Relaxed crystal structures

Mg2Nb2O7 (C2/m), relaxed in r2SCANh:
{"group": "C2/m", "cell": {"a": 6.574, "b": 8.712, "c": 5.262, "beta": 102.03}, "sites": [["Mg", "4g", 0, 0.3155, 0], ["Nb", "4i", 0.2535, 0, 0.3897], ["O", "2c", 0, 0, 0.5], ["O", "4i", 0.4395, 0, 0.7276], ["O", "8j", 0.2216, 0.1755, 0.1982]]}

Mg8Nb7O24(PO4) (P1), relaxed in r2SCANh:
{"group": "P1", "cell": {"a": 6.537, "b": 8.324, "c": 10.394, "alpha": 92.66, "beta": 103.24, "gamma": 87.69}, "sites": [["Mg", "1a", 0, 0.325, 0], ["Mg", "1a", 0.0435, 0.7137, 0.0048], ["Mg", "1a", 0.5436, 0.2079, -0.0197], ["Mg", "1a", 0.4918, 0.8506, -0.0022], ["Mg", "1a", -0.0229, 0.3464, 0.4949], ["Mg", "1a", 0.0207, 0.7204, 0.4911], ["Mg", "1a", 0.5336, 0.2164, 0.4829], ["Mg", "1a", 0.4763, 0.8535, 0.4851], ["P", "1a", 0.2091, 0.0235, 0.2036], ["Nb", "1a", 0.7426, 0.9906, 0.2863], ["Nb", "1a", 0.7405, 0.5334, 0.1965], ["Nb", "1a", 0.248, 0.4874, 0.308], ["Nb", "1a", 0.2378, 1.0489, 0.6871], ["Nb", "1a", 0.7437, -0.02, 0.789], ["Nb", "1a", 0.738, 0.5494, 0.7], ["Nb", "1a", 0.2378, 0.4929, 0.8058], ["O", "1a", 0.0274, -0.0344, 0.2627], ["O", "1a", 0.5032, 0.461, 0.2539], ["O", "1a", 0.0047, -0.0371, 0.7419], ["O", "1a", 0.4972, 0.479, 0.7562], ["O", "1a", 0.4085, 1.0163, 0.3213], ["O", "1a", 0.6031, 0.0485, 0.1178], ["O", "1a", 0.9379, 0.5194, 0.3626], ["O", "1a", 0.0556, 0.5431, 0.1423], ["O", "1a", 0.4375, 0.0088, 0.8482], ["O", "1a", 0.5367, 1.0624, 0.6256], ["O", "1a", 0.9367, 0.5095, 0.8622], ["O", "1a", 0.0382, 0.5743, 0.6452], ["O", "1a", 0.1613, 0.1923, 0.1547], ["O", "1a", 0.2296, 0.8968, 0.0954], ["O", "1a", 0.7817, 0.1735, 0.393], ["O", "1a", 0.743, 0.831, 0.41], ["O", "1a", 0.7225, 0.3839, 0.0619], ["O", "1a", 0.6753, 0.7385, 0.1487], ["O", "1a", 0.2561, 0.322, 0.4224], ["O", "1a", 0.299, 0.6678, 0.4107], ["O", "1a", 0.1504, 0.2584, 0.6597], ["O", "1a", 0.1938, 0.9109, 0.5426], ["O", "1a", 0.7975, 0.1664, 0.888], ["O", "1a", 0.7762, 0.8239, 0.9153], ["O", "1a", 0.7062, 0.3996, 0.563], ["O", "1a", 0.6497, 0.7551, 0.652], ["O", "1a", 0.2702, 0.327, 0.9251], ["O", "1a", 0.2915, 0.6747, 0.9142]]}

Mg2Nb2O7 (P1), no spin, relaxed in r2SCANh:
{"group": "P1", "cell": {"a": 5.206, "b": 5.243, "c": 5.411, "alpha": 100.23, "beta": 104.07, "gamma": 95.14}, "sites": [["Mg", "1a", 0, 0.325, 0], ["Mg", "1a", 0.6849, 0.3249, 0.4222], ["Nb", "1a", 0.1187, 0.9381, 0.3994], ["Nb", "1a", 0.5528, 0.7318, 0.9634], ["O", "1a", 0.2616, 0.6507, 0.0834], ["O", "1a", 0.301, 0.1749, 0.2586], ["O", "1a", 0.392, 0.8418, 0.6472], ["O", "1a", 0.6681, 0.4579, 0.7823], ["O", "1a", 0.7837, 0.0554, 0.1216], ["O", "1a", 0.8366, 0.624, 0.2834], ["O", "1a", 0.9934, 0.1539, 0.6341]]}

Mg6Nb5O17(PO4) (Cm), relaxed in r2SCANh:
{"group": "Cm", "cell": {"a": 10.99, "b": 8.667, "c": 9.178, "beta": 100.75}, "sites": [["Mg", "4b", 0.005, 0.3018, 0.003], ["Mg", "4b", 0.3326, 0.3166, 0.6873], ["Mg", "4b", 0.6571, 0.3219, 0.3225], ["P", "2a", 0.1963, 0, 0.0267], ["Nb", "2a", 0.5458, 0, 0.7008], ["Nb", "2a", 0.8701, 0, 0.3883], ["Nb", "2a", 0.7828, 0, 0.9747], ["Nb", "2a", 0.4395, 0, 0.2897], ["Nb", "2a", 0.1153, 0, 0.6429], ["O", "2a", 0.147, 0, 0.8588], ["O", "2a", 0.5168, 0, 0.4943], ["O", "2a", 0.841, 0, 0.1785], ["O", "2a", 0.3395, 0, 0.0542], ["O", "2a", 0.7207, 0, 0.7308], ["O", "2a", 0.0523, 0, 0.4042], ["O", "2a", 0.6054, 0, 0.9672], ["O", "2a", 0.2799, 0, 0.3282], ["O", "2a", 0.9347, 0, 0.6261], ["O", "4b", 0.145, 0.1467, 0.0879], ["O", "4b", 0.477, 0.1776, 0.7543], ["O", "4b", 0.7878, 0.1738, 0.4188], ["O", "4b", 0.8581, 0.1743, 0.9251], ["O", "4b", 0.5124, 0.1772, 0.2321], ["O", "4b", 0.1966, 0.1739, 0.6187]]}

NaMg5Nb5O17(SO4) (P1), relaxed in r2SCANh:
{"group": "P1", "cell": {"a": 6.927, "b": 6.973, "c": 9.246, "alpha": 100.13, "beta": 97.36, "gamma": 74.56}, "sites": [["Na", "1a", 0.6945, 0.3296, 0.0366], ["Mg", "1a", 0.3033, 0.6908, 0.0006], ["Mg", "1a", 0.0226, 0.6516, 0.7044], ["Mg", "1a", 0.6427, 0.0071, 0.6692], ["Mg", "1a", 0.3548, 0.9663, 0.3594], ["Mg", "1a", 0.9937, 0.3352, 0.3453], ["S", "1a", 0.1896, 0.2074, 0.0182], ["Nb", "1a", 0.553, 0.5378, 0.7066], ["Nb", "1a", 0.878, 0.8677, 0.3719], ["Nb", "1a", 0.7492, 0.8284, 0.9689], ["Nb", "1a", 0.4205, 0.4666, 0.3165], ["Nb", "1a", 0.0771, 0.1444, 0.6407], ["O", "1a", 0.0939, 0.2302, 0.865], ["O", "1a", 0.4381, 0.5928, 0.5134], ["O", "1a", 0.7712, 0.9093, 0.177], ["O", "1a", 0.3155, 0.3533, 0.0597], ["O", "1a", 0.7207, 0.7199, 0.725], ["O", "1a", 0.0523, 0.0518, 0.4045], ["O", "1a", 0.6017, 0.6239, 0.9461], ["O", "1a", 0.3124, 0.2537, 0.3355], ["O", "1a", 0.9636, 0.9117, 0.6172], ["O", "1a", 0.0225, 0.2558, 0.1112], ["O", "1a", 0.3096, 0.0011, 0.0211], ["O", "1a", 0.3057, 0.5727, 0.7747], ["O", "1a", 0.7026, 0.2791, 0.6821], ["O", "1a", 0.6337, 0.9123, 0.4456], ["O", "1a", 1.0193, 0.611, 0.3484], ["O", "1a", 0.6543, 0.0593, 0.894], ["O", "1a", 0.0139, 0.7318, 0.9366], ["O", "1a", 0.345, 0.7056, 0.223], ["O", "1a", 0.684, 0.3656, 0.2894], ["O", "1a", 0.0094, 0.3913, 0.5774], ["O", "1a", 0.3409, 0.0498, 0.6344]]}

Mg5ScNb5SiO21 (P1), relaxed in r2SCANh:
{"group": "P1", "cell": {"a": 6.923, "b": 6.814, "c": 9.261, "alpha": 96.51, "beta": 100.7, "gamma": 73.45}, "sites": [["Sc", "1a", 0.6765, 0.3086, 0.0017], ["Mg", "1a", 0.312, 0.7422, 0.0323], ["Mg", "1a", 0.0042, 0.6465, 0.6655], ["Mg", "1a", 0.6497, 0.018, 0.7036], ["Mg", "1a", 0.3168, 1.0035, 0.3236], ["Mg", "1a", 0.9595, 0.3672, 0.3751], ["Si", "1a", 0.1896, 0.2214, 0.0058], ["Nb", "1a", 0.5291, 0.5565, 0.6858], ["Nb", "1a", 0.8465, 0.9008, 0.3688], ["Nb", "1a", 0.8325, 0.7248, 0.9727], ["Nb", "1a", 0.4511, 0.4185, 0.2902], ["Nb", "1a", 0.1494, 0.0745, 0.6357], ["O", "1a", 0.2232, 0.1117, 0.8411], ["O", "1a", 0.5709, 0.4545, 0.496], ["O", "1a", 0.8952, 0.7741, 0.1756], ["O", "1a", 0.3686, 0.3444, 0.0592], ["O", "1a", 0.73, 0.7032, 0.7314], ["O", "1a", 0.0486, 0.0481, 0.3946], ["O", "1a", 0.5765, 0.6291, 0.9506], ["O", "1a", 0.23, 0.3372, 0.3217], ["O", "1a", 0.8978, 0.9783, 0.609], ["O", "1a", 0.9565, 0.3744, -0.0046], ["O", "1a", 0.2274, 1.0296, 0.1029], ["O", "1a", 0.2656, 0.7127, 0.6676], ["O", "1a", 0.5743, 0.3103, 0.7672], ["O", "1a", 0.586, 1.0574, 0.3317], ["O", "1a", 0.8777, 0.6561, 0.443], ["O", "1a", 0.722, 0.0029, 0.9359], ["O", "1a", 0.0745, 0.6814, 0.9012], ["O", "1a", 0.3661, 0.6905, 0.2526], ["O", "1a", 0.7198, 0.342, 0.2239], ["O", "1a", 0.0498, 0.3469, 0.607], ["O", "1a", 0.3984, -0.0007, 0.5669]]}

Mg8Nb7O23(SO4)N (Pm), relaxed in r2SCANh:
{"group": "Pm", "cell": {"a": 6.628, "b": 8.651, "c": 10.453, "beta": 104.19}, "sites": [["Mg", "2c", 0.005, 0.3096, 0.002], ["Mg", "2c", 0.5371, 0.1807, -0.0211], ["Mg", "2c", -0.0293, 0.3168, 0.492], ["Mg", "2c", 0.515, 0.1889, 0.481], ["S", "1a", 0.1975, 0, 0.2098], ["Nb", "1a", 0.7292, 0, 0.2803], ["Nb", "1b", 0.7592, 0.5, 0.1867], ["Nb", "1b", 0.2631, 0.5, 0.2996], ["Nb", "1a", 0.2449, 0, 0.6712], ["Nb", "1a", 0.7478, 0, 0.7813], ["Nb", "1b", 0.749, 0.5, 0.6996], ["Nb", "1b", 0.2489, 0.5, 0.8169], ["N", "1a", 0.604, 0, 0.1088], ["O", "1a", 0.0398, 0, 0.2888], ["O", "1b", 0.5045, 0.5, 0.2322], ["O", "1a", -0.0002, 0, 0.7338], ["O", "1b", 0.502, 0.5, 0.7622], ["O", "1a", 0.3984, 0, 0.316], ["O", "1b", 0.9485, 0.5, 0.3606], ["O", "1b", 0.0714, 0.5, 0.1306], ["O", "1a", 0.4491, 0, 0.8362], ["O", "1a", 0.5514, 0, 0.606], ["O", "1b", 0.9461, 0.5, 0.8671], ["O", "1b", 0.0605, 0.5, 0.6456], ["O", "2c", 0.179, 0.1396, 0.13], ["O", "2c", 0.7395, 0.1863, 0.3774], ["O", "2c", 0.7422, 0.3279, 0.0851], ["O", "2c", 0.2961, 0.3251, 0.3942], ["O", "2c", 0.1977, 0.1788, 0.5807], ["O", "2c", 0.7858, 0.1764, 0.8806], ["O", "2c", 0.7238, 0.3255, 0.5993], ["O", "2c", 0.2803, 0.3205, 0.917]]}

Mg8Nb7O24(HCO3) (Pm), relaxed in r2SCANh:
{"group": "Pm", "cell": {"a": 6.53, "b": 8.618, "c": 10.359, "beta": 100.88}, "sites": [["Mg", "2c", 0.01, 0.2944, 0.008], ["Mg", "2c", 0.4878, 0.1773, 0.0115], ["Mg", "2c", -0.0081, 0.3127, 0.4991], ["Mg", "2c", 0.5112, 0.1994, 0.5062], ["C", "1a", 0.2258, 0, 0.1701], ["Nb", "1a", 0.7958, 0, 0.2832], ["Nb", "1b", 0.7631, 0.5, 0.1908], ["Nb", "1b", 0.2522, 0.5, 0.3031], ["Nb", "1a", 0.2494, 0, 0.6884], ["Nb", "1a", 0.7375, 0, 0.7958], ["Nb", "1b", 0.7628, 0.5, 0.7027], ["Nb", "1b", 0.2471, 0.5, 0.8142], ["H", "1a", 0.3658, 0, 0.2496], ["O", "1a", 0.6234, 0, 0.122], ["O", "1a", 0.0621, 0, 0.2478], ["O", "1b", 0.5031, 0.5, 0.2407], ["O", "1a", -0.016, 0, 0.7251], ["O", "1b", 0.5016, 0.5, 0.7525], ["O", "1b", 0.9421, 0.5, 0.3647], ["O", "1b", 0.0692, 0.5, 0.1344], ["O", "1a", 0.4358, 0, 0.8559], ["O", "1a", 0.555, 0, 0.618], ["O", "1b", 0.9427, 0.5, 0.8687], ["O", "1b", 0.0708, 0.5, 0.6425], ["O", "2c", 0.2193, 0.1327, 0.0987], ["O", "2c", 0.7549, 0.1688, 0.386], ["O", "2c", 0.7324, 0.3202, 0.0965], ["O", "2c", 0.2896, 0.3218, 0.3973], ["O", "2c", 0.2252, 0.1807, 0.5947], ["O", "2c", 0.7862, 0.1769, 0.8888], ["O", "2c", 0.7401, 0.3239, 0.6014], ["O", "2c", 0.2769, 0.3232, 0.9134]]}

LiMg5Nb5O17(SO4) (Cc), relaxed in r2SCANh:
{"group": "Cc", "cell": {"a": 11.033, "b": 8.675, "c": 18.38, "beta": 100.94}, "sites": [["Li", "4a", 0.0018, 0.2842, 0.0109], ["Mg", "4a", 0.0003, 0.6875, -0.0008], ["Mg", "4a", 0.3278, 0.3152, 0.3423], ["Mg", "4a", 0.3299, 0.68, 0.3401], ["Mg", "4a", 0.6584, 0.3108, 0.1637], ["Mg", "4a", 0.66, 0.6696, 0.1701], ["S", "4a", 0.1933, -0.0099, 0.0138], ["Nb", "4a", 0.5458, -0.0037, 0.3537], ["Nb", "4a", 0.8682, -0.0008, 0.1921], ["Nb", "4a", 0.7838, -0.0064, 0.4843], ["Nb", "4a", 0.4461, -0.0119, 0.1506], ["Nb", "4a", 0.1105, 0.0015, 0.3201], ["O", "4a", 0.1432, 0.0146, 0.4333], ["O", "4a", 0.53, -0.0108, 0.248], ["O", "4a", 0.8296, 0.0185, 0.0893], ["O", "4a", 0.3289, -0.0056, 0.0258], ["O", "4a", 0.7228, 0.0029, 0.3646], ["O", "4a", 0.0514, -0.0134, 0.2027], ["O", "4a", 0.6056, -0.0059, 0.4758], ["O", "4a", 0.2836, -0.0108, 0.1671], ["O", "4a", 0.9347, -0.0042, 0.3134], ["O", "4a", 0.143, 0.1253, 0.0454], ["O", "4a", 0.1493, 0.846, 0.0442], ["O", "4a", 0.4644, 0.1707, 0.3605], ["O", "4a", 0.4708, 0.8181, 0.3754], ["O", "4a", 0.786, 0.1679, 0.2175], ["O", "4a", 0.792, 0.8221, 0.2061], ["O", "4a", 0.8625, 0.1707, 0.4675], ["O", "4a", 0.8594, 0.8231, 0.4587], ["O", "4a", 0.5165, 0.1619, 0.1134], ["O", "4a", 0.511, 0.8078, 0.1225], ["O", "4a", 0.1859, 0.1782, 0.3027], ["O", "4a", 0.1975, 0.8313, 0.3175]]}

LiMg5Nb5O17(SO4) (P1), no spin, relaxed in r2SCANh:
{"group": "P1", "cell": {"a": 6.879, "b": 6.913, "c": 9.219, "alpha": 100.99, "beta": 97.22, "gamma": 74.18}, "sites": [["Li", "1a", 0.717, 0.3249, 0.0374], ["Mg", "1a", 0.3093, 0.684, 0.003], ["Mg", "1a", 0.0226, 0.6583, 0.7087], ["Mg", "1a", 0.641, 0.015, 0.6776], ["Mg", "1a", 0.3584, 0.9675, 0.3668], ["Mg", "1a", 0.991, 0.3327, 0.3375], ["S", "1a", 0.1845, 0.2099, 0.0129], ["Nb", "1a", 0.5579, 0.5378, 0.7082], ["Nb", "1a", 0.8808, 0.8625, 0.3755], ["Nb", "1a", 0.7474, 0.8364, 0.975], ["Nb", "1a", 0.4206, 0.4648, 0.3096], ["Nb", "1a", 0.0707, 0.1538, 0.6373], ["O", "1a", 0.0883, 0.2404, 0.8614], ["O", "1a", 0.4517, 0.5823, 0.5115], ["O", "1a", 0.7622, 0.9088, 0.1837], ["O", "1a", 0.3049, 0.3618, 0.0601], ["O", "1a", 0.7147, 0.7333, 0.7329], ["O", "1a", 0.0477, 0.0555, 0.4039], ["O", "1a", 0.6129, 0.613, 0.9504], ["O", "1a", 0.3155, 0.248, 0.3294], ["O", "1a", 0.9709, 0.9096, 0.6168], ["O", "1a", 0.0139, 0.2504, 0.1045], ["O", "1a", 0.3106, 0.0019, 0.0089], ["O", "1a", 0.3084, 0.5725, 0.7747], ["O", "1a", 0.7139, 0.2762, 0.6803], ["O", "1a", 0.6378, 0.9036, 0.453], ["O", "1a", 1.0301, 0.6047, 0.3429], ["O", "1a", 0.6656, 0.0803, 0.9096], ["O", "1a", 0.0139, 0.7368, 0.9424], ["O", "1a", 0.3429, 0.7118, 0.2254], ["O", "1a", 0.6828, 0.3652, 0.2673], ["O", "1a", 0.0008, 0.4027, 0.5739], ["O", "1a", 0.3392, 0.0626, 0.633]]}

BaMg5Nb5O17(PO4) (P1), no spin, relaxed in r2SCANh:
{"group": "P1", "cell": {"a": 7.266, "b": 7.171, "c": 8.934, "alpha": 97.63, "beta": 101.64, "gamma": 73.49}, "sites": [["Ba", "1a", 0.6713, 0.3721, 0.0209], ["Mg", "1a", 0.2709, 0.7631, -0.014], ["Mg", "1a", -0.0046, 0.6478, 0.677], ["Mg", "1a", 0.5995, 0.1101, 0.6413], ["Mg", "1a", 0.3438, 0.9002, 0.3376], ["Mg", "1a", 1.0119, 0.3524, 0.3833], ["P", "1a", 0.1866, 0.2048, 0.0702], ["Nb", "1a", 0.4766, 0.6662, 0.6878], ["Nb", "1a", 0.8496, 0.9157, 0.3861], ["Nb", "1a", 0.7747, 0.8282, 0.9486], ["Nb", "1a", 0.4467, 0.4371, 0.3197], ["Nb", "1a", 0.1191, 0.1049, 0.6664], ["O", "1a", 0.1184, 0.1808, 0.8946], ["O", "1a", 0.4127, 0.6675, 0.4704], ["O", "1a", 0.8125, 0.9029, 0.1653], ["O", "1a", 0.3686, 0.2814, 0.1038], ["O", "1a", 0.7241, 0.7173, 0.7131], ["O", "1a", 0.0831, 0.0315, 0.4235], ["O", "1a", 0.549, 0.7269, 0.9337], ["O", "1a", 0.3015, 0.3202, 0.3992], ["O", "1a", 0.8836, 1.019, 0.6172], ["O", "1a", 0.0225, 0.3382, 0.1477], ["O", "1a", 0.2386, 0.0011, 0.1267], ["O", "1a", 0.2198, 0.7681, 0.7431], ["O", "1a", 0.5384, 0.4045, 0.7045], ["O", "1a", 0.5937, 0.9761, 0.4143], ["O", "1a", 0.9463, 0.6623, 0.4316], ["O", "1a", 0.7138, 0.0595, 0.8698], ["O", "1a", 0.0227, 0.6838, 0.9289], ["O", "1a", 0.3891, 0.6364, 0.1822], ["O", "1a", 0.7123, 0.3215, 0.338], ["O", "1a", 0.0518, 0.3589, 0.6238], ["O", "1a", 0.3826, 0.0053, 0.6634]]}

Mg5HfNb5BO21 (Cc), relaxed in r2SCANh:
{"group": "Cc", "cell": {"a": 11.005, "b": 8.621, "c": 18.319, "beta": 101.31}, "sites": [["Hf", "4a", 0.0109, 0.2908, 0.0038], ["Mg", "4a", 0.023, 0.7135, 0.002], ["Mg", "4a", 0.3327, 0.3284, 0.3358], ["Mg", "4a", 0.3299, 0.6991, 0.3394], ["Mg", "4a", 0.6569, 0.3447, 0.1578], ["Mg", "4a", 0.6614, 0.7, 0.1851], ["B", "4a", 0.1977, -0.0181, 0.0104], ["Nb", "4a", 0.5436, 0.0001, 0.3432], ["Nb", "4a", 0.8761, 0.0236, 0.1935], ["Nb", "4a", 0.7841, 0.0142, 0.4856], ["Nb", "4a", 0.4258, 0.0119, 0.1339], ["Nb", "4a", 0.118, 0.0207, 0.3308], ["O", "4a", 0.1655, 0.0459, 0.4305], ["O", "4a", 0.5114, -0.0114, 0.2426], ["O", "4a", 0.8363, 0.0115, 0.0872], ["O", "4a", 0.3422, -0.0194, 0.0305], ["O", "4a", 0.719, 0.0116, 0.3652], ["O", "4a", 0.051, 0.0126, 0.2009], ["O", "4a", 0.6066, 0.0068, 0.4859], ["O", "4a", 0.2789, 0.0343, 0.1653], ["O", "4a", 0.9377, 0.0156, 0.316], ["O", "4a", 0.1427, 0.1424, 0.0207], ["O", "4a", 0.1475, 0.8631, 0.0484], ["O", "4a", 0.4711, 0.1748, 0.3772], ["O", "4a", 0.4834, 0.8237, 0.3772], ["O", "4a", 0.7985, 0.2029, 0.2115], ["O", "4a", 0.7969, 0.8511, 0.2142], ["O", "4a", 0.8611, 0.1859, 0.4645], ["O", "4a", 0.8627, 0.8389, 0.4585], ["O", "4a", 0.5111, 0.1858, 0.1174], ["O", "4a", 0.5233, 0.8231, 0.1154], ["O", "4a", 0.1887, 0.196, 0.2994], ["O", "4a", 0.1904, 0.84, 0.3145]]}

Mg5HfNb5BO21 (Cc), no spin, relaxed in r2SCANh:
{"group": "Cc", "cell": {"a": 11.359, "b": 8.668, "c": 17.964, "beta": 101.26}, "sites": [["Hf", "4a", -0.0001, 0.3108, 0.0029], ["Mg", "4a", 0.0015, 0.6931, 0.0028], ["Mg", "4a", 0.3327, 0.3141, 0.3335], ["Mg", "4a", 0.3341, 0.6917, 0.3372], ["Mg", "4a", 0.659, 0.3304, 0.1615], ["Mg", "4a", 0.6613, 0.6802, 0.172], ["B", "4a", 0.1299, -0.0103, 0.009], ["Nb", "4a", 0.5505, -0.0053, 0.3467], ["Nb", "4a", 0.8785, 0.0075, 0.1941], ["Nb", "4a", 0.7874, 0.0038, 0.4822], ["Nb", "4a", 0.4326, 0.0084, 0.1358], ["Nb", "4a", 0.1164, 0.004, 0.3274], ["O", "4a", 0.138, 0.0114, 0.4331], ["O", "4a", 0.5107, -0.0176, 0.2452], ["O", "4a", 0.8441, 0.0143, 0.0857], ["O", "4a", 0.4041, -0.0018, 0.0235], ["O", "4a", 0.722, -0.0017, 0.3611], ["O", "4a", 0.0523, 0.0034, 0.2022], ["O", "4a", 0.6189, 0.0129, 0.4829], ["O", "4a", 0.2815, 0.0103, 0.1592], ["O", "4a", 0.9389, 0.0025, 0.3143], ["O", "4a", 0.1168, 0.133, 0.0404], ["O", "4a", 0.1243, 0.854, 0.0449], ["O", "4a", 0.4776, 0.1722, 0.3766], ["O", "4a", 0.4834, 0.8226, 0.3793], ["O", "4a", 0.7981, 0.1822, 0.2116], ["O", "4a", 0.7956, 0.835, 0.2097], ["O", "4a", 0.8582, 0.1781, 0.4608], ["O", "4a", 0.8595, 0.8225, 0.4563], ["O", "4a", 0.5105, 0.1909, 0.1307], ["O", "4a", 0.5216, 0.82, 0.1212], ["O", "4a", 0.1955, 0.1743, 0.3037], ["O", "4a", 0.1945, 0.8298, 0.3121]]}

LiMg5Nb5O17(SO4) (P1), relaxed in r2SCANh:
{"group": "P1", "cell": {"a": 6.88, "b": 6.913, "c": 9.219, "alpha": 101, "beta": 97.22, "gamma": 74.18}, "sites": [["Li", "1a", 0.7169, 0.3248, 0.0374], ["Mg", "1a", 0.3093, 0.684, 0.003], ["Mg", "1a", 0.0226, 0.6583, 0.7087], ["Mg", "1a", 0.6409, 0.015, 0.6776], ["Mg", "1a", 0.3583, 0.9676, 0.3668], ["Mg", "1a", 0.991, 0.3327, 0.3375], ["S", "1a", 0.1844, 0.2098, 0.0129], ["Nb", "1a", 0.558, 0.5378, 0.7082], ["Nb", "1a", 0.8808, 0.8625, 0.3755], ["Nb", "1a", 0.7474, 0.8364, 0.975], ["Nb", "1a", 0.4206, 0.4648, 0.3096], ["Nb", "1a", 0.0706, 0.1538, 0.6373], ["O", "1a", 0.0883, 0.2403, 0.8614], ["O", "1a", 0.4517, 0.5823, 0.5115], ["O", "1a", 0.7622, 0.9088, 0.1837], ["O", "1a", 0.3048, 0.3617, 0.0601], ["O", "1a", 0.7147, 0.7333, 0.7329], ["O", "1a", 0.0477, 0.0555, 0.4039], ["O", "1a", 0.6129, 0.613, 0.9504], ["O", "1a", 0.3155, 0.248, 0.3293], ["O", "1a", 0.9709, 0.9096, 0.6168], ["O", "1a", 0.0138, 0.2504, 0.1045], ["O", "1a", 0.3105, 0.0018, 0.009], ["O", "1a", 0.3085, 0.5724, 0.7747], ["O", "1a", 0.714, 0.2762, 0.6803], ["O", "1a", 0.6378, 0.9036, 0.4529], ["O", "1a", 1.0302, 0.6047, 0.343], ["O", "1a", 0.6656, 0.0802, 0.9096], ["O", "1a", 0.014, 0.7367, 0.9423], ["O", "1a", 0.3429, 0.7117, 0.2254], ["O", "1a", 0.6828, 0.3652, 0.2673], ["O", "1a", 0.0008, 0.4027, 0.5739], ["O", "1a", 0.3392, 0.0627, 0.6329]]}

LiMg5Nb5O17(SO4) (P1), relaxed in r2SCANh:
{"group": "P1", "cell": {"a": 6.803, "b": 6.929, "c": 9.356, "alpha": 100.06, "beta": 96.52, "gamma": 74.34}, "sites": [["Mg", "1a", 0.72, 0.318, 0.032], ["Mg", "1a", 0.3072, 0.6762, -0.004], ["Mg", "1a", 0.0218, 0.6525, 0.7049], ["Mg", "1a", 0.6411, 0.0056, 0.6701], ["Li", "1a", 0.3704, 0.9642, 0.3317], ["Mg", "1a", 1.0015, 0.3292, 0.339], ["S", "1a", 0.1897, 0.1991, -0.0008], ["Nb", "1a", 0.5583, 0.5317, 0.6957], ["Nb", "1a", 0.8745, 0.8634, 0.3748], ["Nb", "1a", 0.749, 0.8181, 0.9753], ["Nb", "1a", 0.4211, 0.4673, 0.3039], ["Nb", "1a", 0.0701, 0.1437, 0.6298], ["O", "1a", 0.0734, 0.2317, 0.8573], ["O", "1a", 0.4683, 0.5673, 0.5035], ["O", "1a", 0.7673, 0.8955, 0.1768], ["O", "1a", 0.3203, 0.3415, 0.0367], ["O", "1a", 0.7095, 0.7298, 0.7373], ["O", "1a", 0.0346, 0.0622, 0.4077], ["O", "1a", 0.6217, 0.5866, 0.9571], ["O", "1a", 0.3136, 0.2551, 0.3157], ["O", "1a", 0.9635, 0.9032, 0.6159], ["O", "1a", 0.0241, 0.2471, 0.1003], ["O", "1a", 0.311, -0.0109, -0.0036], ["O", "1a", 0.3108, 0.5846, 0.7715], ["O", "1a", 0.7113, 0.2702, 0.6841], ["O", "1a", 0.6293, 0.9071, 0.4478], ["O", "1a", 0.0258, 0.6058, 0.3509], ["O", "1a", 0.6828, 0.0676, 0.912], ["O", "1a", 0.0133, 0.7114, 0.9387], ["O", "1a", 0.3303, 0.6955, 0.2103], ["O", "1a", 0.6874, 0.363, 0.2467], ["O", "1a", 0.0021, 0.4015, 0.5774], ["O", "1a", 0.339, 0.061, 0.6515]]}

LiMg5Nb5O17(SO4) (P1), no spin, relaxed in r2SCANh:
{"group": "P1", "cell": {"a": 6.992, "b": 6.906, "c": 9.357, "alpha": 98.21, "beta": 97.37, "gamma": 77.02}, "sites": [["Mg", "1a", 0.699, 0.307, 0.004], ["Mg", "1a", 0.3045, 0.6885, 0.0079], ["Mg", "1a", 0.0206, 0.6608, 0.7215], ["Mg", "1a", 0.652, 0.0121, 0.6912], ["Li", "1a", 0.3587, 0.9781, 0.3224], ["Mg", "1a", 0.9841, 0.3206, 0.311], ["S", "1a", 0.1841, 0.1855, 0.008], ["Nb", "1a", 0.5453, 0.5483, 0.71], ["Nb", "1a", 0.8608, 0.8665, 0.3983], ["Nb", "1a", 0.7719, 0.7933, 0.9928], ["Nb", "1a", 0.4474, 0.4451, 0.3056], ["Nb", "1a", 0.1111, 0.1194, 0.6311], ["O", "1a", 0.1035, 0.1384, 0.8574], ["O", "1a", 0.509, 0.5237, 0.5064], ["O", "1a", 0.8132, 0.8708, 0.1905], ["O", "1a", 0.315, 0.3275, 0.0214], ["O", "1a", 0.7222, 0.7204, 0.7451], ["O", "1a", 0.0372, 0.067, 0.4163], ["O", "1a", 0.606, 0.6018, 0.979], ["O", "1a", 0.2834, 0.2777, 0.315], ["O", "1a", 0.9424, 0.9207, 0.6291], ["O", "1a", 0.0038, 0.2761, 0.0851], ["O", "1a", 0.2875, -0.0019, 0.0646], ["O", "1a", 0.3051, 0.6523, 0.7779], ["O", "1a", 0.6617, 0.3, 0.7571], ["O", "1a", 0.614, 0.9566, 0.4458], ["O", "1a", 0.9425, 0.6011, 0.3999], ["O", "1a", 0.6753, 0.0359, 0.9285], ["O", "1a", 0.0228, 0.6928, 0.9453], ["O", "1a", 0.3345, 0.6746, 0.2249], ["O", "1a", 0.6839, 0.3315, 0.2257], ["O", "1a", 0.0435, 0.3852, 0.6386], ["O", "1a", 0.3688, 0.0285, 0.6487]]}
